Relaxed structures from a DFT study of the reaction GeH2(g) + H* → GeH3* (insertion in a surface bond) at a surface Ge atom on H-covered Ge(001)-2×1

They can include metastable forms and reference structures, such as a clean host or a free molecule. Learned potentials proposed many of the starting structures, and made any amorphous part.

A slab (Ge113H50), relaxed in r2SCAN+rVV10 with the first 64 atoms held:
163
Lattice="16.001 0 0 0 16.001 0 0 0 27.5" pbc="T T F"
H 2 0.829 6
H 6 0.829 6
H 10.001 0.829 6
H 14.001 0.829 6
H 2 3.171 6
H 6 3.171 6
H 10.001 3.171 6
H 14.001 3.171 6
H 2 4.829 6
H 6 4.829 6
H 10.001 4.829 6
H 14.001 4.829 6
H 2 7.171 6
H 6 7.171 6
H 10.001 7.171 6
H 14.001 7.171 6
H 2 8.83 6
H 6 8.83 6
H 10.001 8.83 6
H 14.001 8.83 6
H 2 11.172 6
H 6 11.172 6
H 10.001 11.172 6
H 14.001 11.172 6
H 2 12.83 6
H 6 12.83 6
H 10.001 12.83 6
H 14.001 12.83 6
H 2 15.172 6
H 6 15.172 6
H 10.001 15.172 6
H 14.001 15.172 6
Ge 2 2 7
Ge 6 2 7
Ge 10.001 2 7
Ge 14.001 2 7
Ge 2 6 7
Ge 6 6 7
Ge 10.001 6 7
Ge 14.001 6 7
Ge 2 10.001 7
Ge 6 10.001 7
Ge 10.001 10.001 7
Ge 14.001 10.001 7
Ge 2 14.001 7
Ge 6 14.001 7
Ge 10.001 14.001 7
Ge 14.001 14.001 7
Ge 0 2 8.414
Ge 4 2 8.414
Ge 8.001 2 8.414
Ge 12.001 2 8.414
Ge 0 6 8.414
Ge 4 6 8.414
Ge 8.001 6 8.414
Ge 12.001 6 8.414
Ge 0 10.001 8.414
Ge 4 10.001 8.414
Ge 8.001 10.001 8.414
Ge 12.001 10.001 8.414
Ge 0 14.001 8.414
Ge 4 14.001 8.414
Ge 8.001 14.001 8.414
Ge 12.001 14.001 8.414
Ge 4.03 0 9.823
Ge 7.968 0 9.824
Ge 12.031 0 9.824
Ge 15.969 0 9.823
Ge 4.028 4 9.822
Ge 7.967 4.001 9.824
Ge 12.036 3.998 9.818
Ge 15.97 4.001 9.824
Ge 4.028 8 9.822
Ge 7.968 8.001 9.823
Ge 12.035 8 9.821
Ge 15.97 8.001 9.824
Ge 4.029 12.001 9.822
Ge 7.967 12 9.823
Ge 12.037 12.003 9.818
Ge 15.97 12 9.824
Ge 10.005 3.994 11.14
Ge 10.004 8 11.144
Ge 10.006 12.007 11.14
Ge 1.999 0 11.152
Ge 9.999 0 11.152
Ge 1.999 4.003 11.153
Ge 2 8.001 11.155
Ge 2 11.998 11.154
Ge 5.999 0 11.322
Ge 14 -0.001 11.322
Ge 5.995 4.002 11.321
Ge 13.999 4 11.322
Ge 5.997 8 11.319
Ge 14 8 11.323
Ge 5.995 11.999 11.321
Ge 14 12 11.322
Ge 1.998 2.001 12.514
Ge 9.999 2.001 12.514
Ge 2.003 6.002 12.52
Ge 10.008 5.994 12.498
Ge 2.003 9.999 12.521
Ge 10.01 10.007 12.497
Ge 1.999 14 12.514
Ge 9.999 13.999 12.514
Ge 5.995 2.001 12.784
Ge 14 2 12.785
Ge 5.984 6.003 12.782
Ge 13.999 6 12.787
Ge 5.984 9.998 12.782
Ge 14 10 12.787
Ge 5.996 13.999 12.784
Ge 14 14 12.785
Ge 8.114 5.975 14.037
Ge 8.114 10.028 14.035
Ge 0.117 2.001 14.075
Ge 3.879 2.001 14.076
Ge 8.114 2.002 14.073
Ge 11.88 1.999 14.074
Ge 0.115 6 14.073
Ge 3.879 6.004 14.093
Ge 11.877 5.996 14.075
Ge 0.116 10.001 14.074
Ge 3.88 9.996 14.092
Ge 11.877 10.004 14.075
Ge 0.117 14 14.075
Ge 3.879 13.998 14.076
Ge 8.115 14 14.073
Ge 11.881 14 14.074
Ge 8.732 8.002 15.232
Ge 0.751 0 15.335
Ge 3.246 -0.001 15.335
Ge 8.75 0 15.334
Ge 11.245 -0.001 15.335
Ge 0.75 4.001 15.336
Ge 3.247 3.999 15.343
Ge 8.748 4.002 15.337
Ge 11.242 3.998 15.338
Ge 0.74 8 15.337
Ge 3.236 8 15.35
Ge 11.242 8 15.341
Ge 0.751 12 15.337
Ge 3.247 12.001 15.343
Ge 8.748 11.999 15.337
Ge 11.242 12.002 15.339
H 6.198 6.859 16.275
H 6.199 9.153 16.284
H 0.214 -0.001 16.777
H 3.781 -0.001 16.778
H 8.213 0 16.775
H 11.78 0 16.777
H 0.209 3.999 16.776
H 3.782 3.995 16.785
H 8.197 4.023 16.772
H 11.778 4.002 16.78
H 0.189 7.999 16.773
H 3.735 8.001 16.81
H 8.262 8.01 16.844
H 11.738 8 16.797
H 0.21 12.001 16.777
H 3.783 12.005 16.784
H 8.197 11.977 16.772
H 11.779 11.999 16.78
Ge 6.543 8.002 17.319

A slab (Ge113H50), relaxed in r2SCAN+rVV10 with the first 64 atoms held:
163
Lattice="16.001 0 0 0 16.001 0 0 0 27.5" pbc="T T F"
H 2 0.829 6
H 6 0.829 6
H 10.001 0.829 6
H 14.001 0.829 6
H 2 3.171 6
H 6 3.171 6
H 10.001 3.171 6
H 14.001 3.171 6
H 2 4.829 6
H 6 4.829 6
H 10.001 4.829 6
H 14.001 4.829 6
H 2 7.171 6
H 6 7.171 6
H 10.001 7.171 6
H 14.001 7.171 6
H 2 8.83 6
H 6 8.83 6
H 10.001 8.83 6
H 14.001 8.83 6
H 2 11.172 6
H 6 11.172 6
H 10.001 11.172 6
H 14.001 11.172 6
H 2 12.83 6
H 6 12.83 6
H 10.001 12.83 6
H 14.001 12.83 6
H 2 15.172 6
H 6 15.172 6
H 10.001 15.172 6
H 14.001 15.172 6
Ge 2 2 7
Ge 6 2 7
Ge 10.001 2 7
Ge 14.001 2 7
Ge 2 6 7
Ge 6 6 7
Ge 10.001 6 7
Ge 14.001 6 7
Ge 2 10.001 7
Ge 6 10.001 7
Ge 10.001 10.001 7
Ge 14.001 10.001 7
Ge 2 14.001 7
Ge 6 14.001 7
Ge 10.001 14.001 7
Ge 14.001 14.001 7
Ge 0 2 8.414
Ge 4 2 8.414
Ge 8.001 2 8.414
Ge 12.001 2 8.414
Ge 0 6 8.414
Ge 4 6 8.414
Ge 8.001 6 8.414
Ge 12.001 6 8.414
Ge 0 10.001 8.414
Ge 4 10.001 8.414
Ge 8.001 10.001 8.414
Ge 12.001 10.001 8.414
Ge 0 14.001 8.414
Ge 4 14.001 8.414
Ge 8.001 14.001 8.414
Ge 12.001 14.001 8.414
Ge 4.031 0 9.822
Ge 7.969 0 9.822
Ge 12.032 0 9.822
Ge 15.969 0 9.823
Ge 4.032 4 9.822
Ge 7.969 4 9.822
Ge 12.033 4 9.822
Ge 15.97 4 9.822
Ge 4.031 8 9.822
Ge 7.969 8.001 9.822
Ge 12.032 8 9.822
Ge 15.969 8.001 9.823
Ge 4.032 12.001 9.822
Ge 7.969 12.001 9.822
Ge 12.033 12.001 9.822
Ge 15.97 12.001 9.822
Ge 2 0 11.149
Ge 10.001 0 11.149
Ge 2 4.001 11.149
Ge 10.001 3.999 11.148
Ge 2 8.001 11.149
Ge 10.001 8.001 11.148
Ge 2 12.001 11.149
Ge 10.001 12.002 11.147
Ge 6 0 11.32
Ge 14 0 11.321
Ge 6 4 11.32
Ge 14.001 4 11.32
Ge 5.999 8.001 11.319
Ge 14 8 11.32
Ge 6 12.001 11.32
Ge 14.001 12.001 11.32
Ge 2 2 12.512
Ge 10 2 12.512
Ge 2.001 6.001 12.513
Ge 10.003 6 12.51
Ge 2.001 10 12.513
Ge 10.003 10.002 12.51
Ge 2 14.001 12.512
Ge 10 14.001 12.512
Ge 6 2 12.782
Ge 14 2 12.783
Ge 5.999 6.001 12.782
Ge 14 6 12.782
Ge 5.999 10 12.782
Ge 14 10.001 12.782
Ge 6 14.001 12.782
Ge 14 14.001 12.783
Ge 0.118 2 14.072
Ge 3.882 2 14.071
Ge 8.118 2.001 14.07
Ge 11.881 2 14.073
Ge 0.117 6 14.071
Ge 3.882 6.001 14.074
Ge 8.12 6.005 14.066
Ge 11.882 5.998 14.072
Ge 0.117 10.001 14.07
Ge 3.882 10 14.074
Ge 8.12 9.996 14.066
Ge 11.882 10.002 14.072
Ge 0.118 14.001 14.072
Ge 3.882 14.001 14.071
Ge 8.118 14 14.07
Ge 11.881 14 14.073
Ge 0.752 0 15.332
Ge 3.248 0 15.332
Ge 8.751 0 15.331
Ge 11.247 0 15.333
Ge 0.752 4 15.333
Ge 3.248 4 15.333
Ge 8.749 4.003 15.33
Ge 11.245 4 15.334
Ge 0.749 8.001 15.33
Ge 3.244 8 15.334
Ge 8.744 8.001 15.348
Ge 11.243 8 15.328
Ge 0.752 12.001 15.333
Ge 3.248 12.001 15.333
Ge 8.749 11.998 15.33
Ge 11.245 12.001 15.334
H 0.217 -0.001 16.775
H 3.783 0.001 16.775
H 8.215 -0.001 16.773
H 11.781 0.001 16.775
H 0.217 4 16.775
H 3.783 4.001 16.775
H 8.212 3.998 16.772
H 11.779 4.002 16.777
H 0.214 8 16.773
H 3.769 8.001 16.779
H 11.776 8.001 16.773
H 0.217 12 16.775
H 3.783 12.002 16.776
H 8.212 12.001 16.772
H 11.779 12 16.776
H 6.367 8.01 17.588
Ge 7.894 8.002 17.609
H 8.371 6.759 18.354
H 8.384 9.241 18.354

A slab (Ge113H50), relaxed in r2SCAN+rVV10 with the first 64 atoms held:
163
Lattice="16.001 0 0 0 16.001 0 0 0 27.5" pbc="T T F"
H 2 0.829 6
H 6 0.829 6
H 10.001 0.829 6
H 14.001 0.829 6
H 2 3.171 6
H 6 3.171 6
H 10.001 3.171 6
H 14.001 3.171 6
H 2 4.829 6
H 6 4.829 6
H 10.001 4.829 6
H 14.001 4.829 6
H 2 7.171 6
H 6 7.171 6
H 10.001 7.171 6
H 14.001 7.171 6
H 2 8.83 6
H 6 8.83 6
H 10.001 8.83 6
H 14.001 8.83 6
H 2 11.172 6
H 6 11.172 6
H 10.001 11.172 6
H 14.001 11.172 6
H 2 12.83 6
H 6 12.83 6
H 10.001 12.83 6
H 14.001 12.83 6
H 2 15.172 6
H 6 15.172 6
H 10.001 15.172 6
H 14.001 15.172 6
Ge 2 2 7
Ge 6 2 7
Ge 10.001 2 7
Ge 14.001 2 7
Ge 2 6 7
Ge 6 6 7
Ge 10.001 6 7
Ge 14.001 6 7
Ge 2 10.001 7
Ge 6 10.001 7
Ge 10.001 10.001 7
Ge 14.001 10.001 7
Ge 2 14.001 7
Ge 6 14.001 7
Ge 10.001 14.001 7
Ge 14.001 14.001 7
Ge 0 2 8.414
Ge 4 2 8.414
Ge 8.001 2 8.414
Ge 12.001 2 8.414
Ge 0 6 8.414
Ge 4 6 8.414
Ge 8.001 6 8.414
Ge 12.001 6 8.414
Ge 0 10.001 8.414
Ge 4 10.001 8.414
Ge 8.001 10.001 8.414
Ge 12.001 10.001 8.414
Ge 0 14.001 8.414
Ge 4 14.001 8.414
Ge 8.001 14.001 8.414
Ge 12.001 14.001 8.414
Ge 4.031 0.001 9.821
Ge 7.97 0 9.822
Ge 12.034 0.001 9.821
Ge 15.969 0 9.823
Ge 4.032 4 9.821
Ge 7.969 4.001 9.822
Ge 12.034 4 9.821
Ge 15.973 3.999 9.82
Ge 4.03 8 9.822
Ge 7.97 8.001 9.823
Ge 12.032 8.002 9.824
Ge 15.968 8.001 9.823
Ge 4.029 12.001 9.821
Ge 7.97 12 9.823
Ge 12.033 12 9.822
Ge 15.969 12.001 9.822
Ge 2 0 11.148
Ge 10.003 0.002 11.145
Ge 2.002 4 11.148
Ge 10.002 4.001 11.146
Ge 1.999 8.001 11.149
Ge 1.999 12 11.149
Ge 10.002 12.003 11.149
Ge 10 8.005 11.154
Ge 6 0.002 11.318
Ge 6 3.999 11.318
Ge 14.006 3.995 11.314
Ge 5.999 7.999 11.318
Ge 14 8.001 11.323
Ge 5.998 12.005 11.317
Ge 14.001 12.001 11.321
Ge 14.001 15.998 11.322
Ge 2.001 2 12.51
Ge 10.002 2.001 12.51
Ge 2.002 6 12.511
Ge 10.01 6.001 12.511
Ge 1.998 10 12.512
Ge 9.996 10.005 12.523
Ge 2.001 14.001 12.511
Ge 10.006 14.004 12.508
Ge 6.002 2.001 12.782
Ge 14.003 1.998 12.781
Ge 5.996 5.999 12.779
Ge 14.012 5.992 12.773
Ge 5.987 10.001 12.776
Ge 13.998 10.003 12.787
Ge 6 14.005 12.778
Ge 13.999 13.999 12.786
Ge 0.12 2 14.07
Ge 3.883 2 14.07
Ge 8.121 2.003 14.07
Ge 11.884 1.995 14.07
Ge 0.122 5.999 14.07
Ge 3.882 6 14.072
Ge 8.118 5.987 14.064
Ge 11.9 5.981 14.063
Ge 0.117 10.001 14.073
Ge 3.878 9.999 14.074
Ge 8.097 10.036 14.074
Ge 11.88 10.008 14.085
Ge 0.119 14 14.071
Ge 3.883 14 14.069
Ge 8.121 14.005 14.057
Ge 11.88 13.994 14.077
Ge 0.754 -0.001 15.331
Ge 3.249 0 15.33
Ge 8.751 -0.001 15.326
Ge 0.755 3.999 15.332
Ge 3.25 3.999 15.332
Ge 8.76 3.998 15.337
Ge 11.253 3.993 15.334
Ge 0.753 8 15.332
Ge 3.249 7.999 15.336
Ge 8.804 8.025 15.289
Ge 11.294 7.98 15.328
Ge 0.755 12.001 15.333
Ge 3.25 12.002 15.333
Ge 8.741 12.023 15.35
Ge 11.246 15.998 15.331
Ge 11.235 12.002 15.353
H 8.051 7.644 16.717
H 0.219 -0.001 16.773
H 3.785 0.001 16.772
H 11.781 0.003 16.773
H 0.219 3.999 16.774
H 3.786 3.999 16.773
H 8.222 4.003 16.777
H 11.79 4.002 16.774
H 0.215 7.996 16.773
H 3.785 8 16.777
H 11.771 7.974 16.788
H 0.219 12.002 16.775
H 3.786 12.001 16.774
H 11.778 12.006 16.79
H 8.181 12.065 16.777
H 8.212 15.995 16.767
Ge 8.656 8.997 17.792
H 7.106 9.002 18.064
H 8.99 7.72 18.645
